Relaxed point defects in Sr2FeMnO6 (P4/mmm)

Each is one defect in a periodic cell, named by the atoms that it adds and removes. Nearby atoms may have rearranged, and its site needn't be the most stable one. Unless it was free, the lattice is the bulk crystal's, which may come from another functional.

One O vacancy (Fe8Mn8O47Sr16, net moment 58.2 μB), relaxed in r2SCAN+U:
79
Lattice="-7.6449 -7.6449 0 0 7.6449 7.7043 -15.2898 15.2898 15.4086" pbc="T T T"
Sr -5.719 -1.9 1.957
O -3.844 -0.006 1.95
Sr -1.977 1.911 1.997
O -9.554 -3.813 3.811
O -7.645 -1.911 3.852
O -5.736 -0.009 3.893
O -3.822 1.911 3.852
Sr -9.571 -1.923 5.748
Sr -5.668 1.911 5.707
O -3.8 3.829 5.754
O -7.645 0.12 5.862
O -7.645 3.702 5.862
O -13.414 0.005 7.704
Fe -11.475 0.009 7.704
O -9.491 0.121 7.704
O -11.497 1.911 7.704
O -9.491 3.701 7.704
O -5.798 3.701 7.704
Fe -11.475 3.814 7.704
Fe -7.645 3.944 7.704
O -3.822 5.734 7.704
O -7.645 5.803 7.704
O -7.645 3.702 9.546
O -15.29 3.805 9.71
O -11.489 3.829 9.655
Sr -13.364 5.722 9.661
Sr -9.571 5.745 9.661
O -11.445 7.639 9.655
O -7.645 7.663 9.71
Sr -9.557 9.556 9.651
Sr -5.733 9.556 9.651
O -13.381 7.635 11.516
Mn -7.645 7.656 11.545
Mn -7.645 11.457 11.545
Mn -11.467 3.828 11.556
O -15.29 5.734 11.556
O -11.467 5.734 11.556
Mn -11.467 7.639 11.556
O -9.554 7.635 11.597
Mn -15.29 7.656 11.567
O -11.467 9.556 11.556
O -7.645 9.556 11.596
O -9.554 11.477 11.597
O -5.736 11.477 11.597
O -15.29 7.663 13.403
Sr -9.622 9.556 13.411
Sr -17.216 5.745 13.452
Sr -13.364 5.745 13.452
O -11.489 7.639 13.458
Sr -13.378 9.556 13.462
O -11.489 11.474 13.458
O -17.165 7.649 15.409
Fe -19.105 7.654 15.409
Fe -15.29 7.678 15.409
O -21.088 7.766 15.409
O -19.082 9.556 15.409
O -15.29 9.556 15.409
Fe -15.29 11.434 15.409
Fe -19.105 11.459 15.409
O -17.165 11.463 15.409
O -13.414 11.463 15.409
O -15.29 13.309 15.409
O -11.467 13.379 15.409
Fe -15.29 15.168 15.409
O -15.29 15.41 17.251
O -19.09 11.474 17.359
Sr -17.216 13.367 17.365
Sr -13.313 17.201 17.406
O -21.025 11.477 19.22
O -17.199 15.28 19.22
O -15.29 17.201 19.221
Mn -19.112 11.473 19.261
O -19.112 13.379 19.261
Mn -19.112 15.284 19.261
Mn -15.29 19.101 19.272
O -15.29 19.095 21.107
Sr -21.009 13.367 21.156
O -19.09 15.283 21.162
Sr -17.202 17.201 21.166
